Relaxed structures from a DFT study of these cases:
- Rh (Fm-3m)
- pseudomorphic Rh on Nb(110)

They can include metastable forms and reference structures, such as a clean host or a free molecule. Learned potentials proposed many of the starting structures, and made any amorphous part.

Whole layers (Nb8Rh), relaxed in r2SCAN+rVV10 with the first 2 atoms held:
9
Lattice="2.8524 0 0 1.9016 2.6893 0 0 0 38.3" pbc="T T F"
Nb 0 0 2
Nb 0.951 1.345 4.329
Nb 0.003 0.001 6.651
Nb 0.959 1.351 8.976
Nb 0.015 0.013 11.304
Nb 0.976 1.361 13.639
Nb 0.04 0.013 15.951
Nb 1 1.354 18.295
Rh 2.175 2.541 20.254

Whole layers (Nb8Rh), relaxed in PBEsol with the first 2 atoms held:
9
Lattice="2.8331 0 0 1.8887 2.6711 0 0 0 38.0407" pbc="T T F"
Nb 0 0 1.986
Nb 0.944 1.336 4.3
Nb 1.889 2.671 6.611
Nb 0.945 1.335 8.92
Nb 1.89 2.669 11.231
Nb 0.95 1.33 13.552
Nb 1.905 2.658 15.848
Nb 0.961 1.322 18.183
Rh 2.196 2.454 20.144

Whole layers (Nb8Rh), relaxed in rev-vdW-DF2 with the first 2 atoms held:
9
Lattice="2.8514 0 0 1.9009 2.6883 0 0 0 38.2862" pbc="T T F"
Nb 0 0 1.999
Nb 0.951 1.344 4.327
Nb 1.901 2.688 6.654
Nb 0.95 1.342 8.978
Nb 1.901 2.685 11.303
Nb 0.955 1.336 13.641
Nb 1.917 2.672 15.95
Nb 0.969 1.326 18.299
Rh 2.23 2.452 20.277

Whole layers (Nb8Rh), relaxed in RPBE with the first 2 atoms held:
9
Lattice="2.8831 0 0 1.9221 2.7182 0 0 0 38.7117" pbc="T T F"
Nb 0 0 2.022
Nb 0.961 1.359 4.376
Nb 0.001 0.002 6.723
Nb 3.846 1.364 9.071
Nb 2.888 0.009 11.422
Nb 0.973 1.368 13.784
Nb 0.025 0.003 16.119
Nb 0.994 1.359 18.489
Rh 2.233 2.523 20.479

Whole layers (Nb8Rh2, net moment 1.8 μB), relaxed in r2SCAN+rVV10 with the first 2 atoms held:
10
Lattice="2.8524 0 0 1.9016 2.6893 0 0 0 38.3" pbc="T T F"
Nb 0 0 2
Nb 0.951 1.345 4.329
Nb 0.004 0.001 6.651
Nb 0.962 1.347 8.976
Nb 0.017 0.006 11.3
Nb 0.969 1.356 13.635
Nb 2.861 0.023 15.951
Nb 3.783 1.391 18.266
Rh 2.697 0.143 20.312
Rh 1.307 1.127 22.288

Whole layers (Nb8Rh2, net moment 1.8 μB), relaxed in r2SCAN+rVV10 with the first 2 atoms held:
10
Lattice="2.8524 0 0 1.9016 2.6893 0 0 0 38.3" pbc="T T F"
Nb 0 0 2
Nb 0.951 1.345 4.329
Nb 2.85 0.002 6.651
Nb 3.796 1.348 8.975
Nb 2.841 0.004 11.299
Nb 3.792 1.345 13.634
Nb 1.901 2.679 15.95
Nb 0.98 1.31 18.264
Rh 2.067 2.557 20.31
Rh 3.458 1.573 22.286

Whole layers (Nb8Rh2), relaxed in PBEsol with the first 2 atoms held:
10
Lattice="2.8331 0 0 1.8887 2.6711 0 0 0 38.0407" pbc="T T F"
Nb 0 0 1.987
Nb 0.944 1.336 4.3
Nb 2.832 0 6.612
Nb 3.775 1.337 8.922
Nb 2.831 0 11.23
Nb 0.946 1.333 13.548
Nb 1.909 2.656 15.858
Nb 0.981 1.309 18.158
Rh 2.065 2.546 20.199
Rh 3.435 1.578 22.137

Whole layers (Nb8Rh2, net moment 0.2 μB), relaxed in rev-vdW-DF2 with the first 2 atoms held:
10
Lattice="2.8514 0 0 1.9009 2.6883 0 0 0 38.2862" pbc="T T F"
Nb 0 0 1.999
Nb 0.951 1.344 4.327
Nb 2.85 0.001 6.655
Nb 3.799 1.345 8.98
Nb 2.849 0 11.302
Nb 0.953 1.341 13.636
Nb 1.921 2.673 15.96
Nb 0.986 1.319 18.273
Rh 2.072 2.567 20.326
Rh 3.445 1.596 22.29

Whole layers (Nb8Rh2, net moment 0.9 μB), relaxed in RPBE with the first 2 atoms held:
10
Lattice="2.8831 0 0 1.9221 2.7182 0 0 0 38.7117" pbc="T T F"
Nb 0 0 2.021
Nb 0.961 1.359 4.376
Nb 0 0 6.723
Nb 3.844 1.36 9.072
Nb 1.923 2.718 11.421
Nb 0.966 1.356 13.78
Nb 1.943 2.704 16.126
Nb 1 1.332 18.462
Rh 2.086 2.603 20.529
Rh 3.468 1.625 22.536

Whole layers (Nb8Rh3, net moment 2 μB), relaxed in r2SCAN+rVV10 with the first 2 atoms held:
11
Lattice="2.8524 0 0 1.9016 2.6893 0 0 0 38.3" pbc="T T F"
Nb 0 0 2
Nb 0.951 1.345 4.329
Nb 2.852 0.001 6.651
Nb 3.8 1.349 8.976
Nb 2.85 0.007 11.303
Nb 3.807 1.352 13.633
Nb 1.923 2.687 15.959
Nb 1.008 1.319 18.276
Rh 2.09 2.572 20.297
Rh 3.501 1.575 22.332
Rh 2.114 0.539 24.246

Whole layers (Nb8Rh3, net moment 2.6 μB), relaxed in r2SCAN+rVV10 with the first 2 atoms held:
11
Lattice="2.8524 0 0 1.9016 2.6893 0 0 0 38.3" pbc="T T F"
Nb 0 0 2
Nb 0.951 1.345 4.329
Nb 2.852 0.001 6.651
Nb 3.799 1.344 8.976
Nb 4.746 2.687 11.305
Nb 3.796 1.339 13.634
Nb 1.905 2.675 15.961
Nb 0.982 1.31 18.279
Rh 2.024 2.59 20.302
Rh 3.408 1.612 22.321
Rh 1.971 2.628 24.249

Whole layers (Nb8Rh3), relaxed in PBEsol with the first 2 atoms held:
11
Lattice="2.8331 0 0 1.8887 2.6711 0 0 0 38.0407" pbc="T T F"
Nb 0 0 1.987
Nb 0.944 1.336 4.3
Nb 2.83 0.003 6.612
Nb 3.77 1.343 8.921
Nb 2.821 0.011 11.232
Nb 3.767 1.347 13.547
Nb 2.833 0.005 15.857
Nb 0.977 1.318 18.161
Rh 2.027 2.579 20.197
Rh 3.388 1.618 22.199
Rh 1.964 2.625 24.07

Whole layers (Nb8Rh3), relaxed in rev-vdW-DF2 with the first 2 atoms held:
11
Lattice="2.8514 0 0 1.9009 2.6883 0 0 0 38.2862" pbc="T T F"
Nb 0 0 1.999
Nb 0.951 1.344 4.327
Nb 2.849 0.001 6.655
Nb 3.796 1.346 8.978
Nb 2.841 0.001 11.304
Nb 3.792 1.342 13.634
Nb 1.901 2.677 15.958
Nb 0.984 1.31 18.275
Rh 2.039 2.578 20.324
Rh 3.407 1.611 22.35
Rh 1.975 2.624 24.243

Whole layers (Nb8Rh3, net moment 0.4 μB), relaxed in RPBE with the first 2 atoms held:
11
Lattice="2.8831 0 0 1.9221 2.7182 0 0 0 38.7117" pbc="T T F"
Nb 0 0 2.021
Nb 0.961 1.359 4.376
Nb 4.803 2.718 6.724
Nb 3.838 1.358 9.072
Nb 4.794 2.717 11.424
Nb 3.833 1.354 13.779
Nb 1.921 2.704 16.128
Nb 0.996 1.319 18.467
Rh 2.058 2.606 20.528
Rh 3.433 1.634 22.59
Rh 1.985 2.658 24.501

Whole layers (Nb8Rh), relaxed in r2SCAN+rVV10 with the first 2 atoms held:
9
Lattice="2.8524 0 0 1.9016 2.6893 0 0 0 38.3" pbc="T T F"
Nb 0 0 2
Nb 0.951 1.345 4.329
Nb 0 0 6.651
Nb 0.951 1.345 8.978
Nb 1.902 2.689 11.305
Nb 0.951 1.343 13.624
Nb 1.902 2.687 15.931
Rh 0.951 1.341 18.036
Nb 1.902 2.684 20.067

Whole layers (Nb8Rh), relaxed in PBEsol with the first 2 atoms held:
9
Lattice="2.8331 0 0 1.8887 2.6711 0 0 0 38.0407" pbc="T T F"
Nb 0 0 1.986
Nb 0.944 1.336 4.3
Nb 4.718 2.67 6.612
Nb 3.771 1.334 8.921
Nb 4.713 2.669 11.233
Nb 3.767 1.333 13.544
Nb 4.71 2.668 15.84
Rh 3.766 1.332 17.946
Nb 4.709 2.668 19.976

Whole layers (Nb8Rh), relaxed in rev-vdW-DF2 with the first 2 atoms held:
9
Lattice="2.8514 0 0 1.9009 2.6883 0 0 0 38.2862" pbc="T T F"
Nb 0 0 1.999
Nb 0.951 1.344 4.327
Nb 0 0 6.654
Nb 3.801 1.345 8.976
Nb 2.851 0.001 11.303
Nb 0.951 1.345 13.626
Nb 0.003 0.004 15.934
Rh 0.954 1.348 18.057
Nb 2.854 0.004 20.106

Whole layers (Nb8Rh), relaxed in RPBE with the first 2 atoms held:
9
Lattice="2.8831 0 0 1.9221 2.7182 0 0 0 38.7117" pbc="T T F"
Nb 0 0 2.022
Nb 0.961 1.359 4.376
Nb 2.882 0 6.722
Nb 3.842 1.359 9.072
Nb 4.802 2.718 11.424
Nb 3.841 1.359 13.771
Nb 4.801 2.718 16.098
Rh 3.84 1.359 18.246
Nb 2.877 0.001 20.306
